Relaxed surfaces of Zn2TeSe (R3m)

Miller indices refer to the conventional cell with roughly a = 4.2 Å, c = 20.6 Å. A slab's termination, or an adsorbate's site, needn't be the most stable one. Unless it was free, the lattice is the bulk crystal's, which may come from another functional.

A (11-20) slab (10 Se, 10 Te and 20 Zn atoms), relaxed in r2SCAN+rVV10 with the first 8 atoms held:
40
Lattice="7.1819 0 0 -2.3989 6.7773 0 0 0 32.9384" pbc="T T F"
Zn 0.008 0.003 15.432
Se 2.308 0.817 15.432
Zn 2.198 3.32 15.432
Te 4.677 4.198 15.432
Te 5.877 0.809 17.507
Zn -1.191 3.392 17.507
Se 1.108 4.205 17.507
Zn 0.998 6.709 17.507
Te 4.752 4.105 6.744
Se 2.406 0.792 7.197
Zn -2.082 6.5 7.55
Zn 2.586 3.124 7.776
Zn 5.941 3.429 8.98
Te 5.873 0.828 9.172
Se 1.075 4.221 9.32
Zn 0.995 6.724 9.255
Te 4.688 4.192 11.183
Zn 0.003 0.014 11.27
Se 2.308 0.823 11.339
Zn 2.195 3.323 11.368
Zn 5.962 3.402 13.312
Te 5.877 0.811 13.353
Se 1.089 4.212 13.394
Zn 1.002 6.708 13.379
Se 2.289 0.823 19.545
Zn 7.161 0.014 19.626
Zn 2.201 3.319 19.56
Te 4.677 4.199 19.586
Se 1.108 4.211 21.599
Zn 0.996 6.711 21.571
Zn -1.196 3.403 21.668
Te 5.887 0.804 21.756
Se 2.275 0.833 23.619
Zn 2.194 3.336 23.683
Te 4.673 4.217 23.766
Zn 7.141 0.04 23.958
Zn 1.386 6.512 25.163
Zn -0.883 3.111 25.388
Se 1.207 4.181 25.741
Te 5.952 0.716 26.194
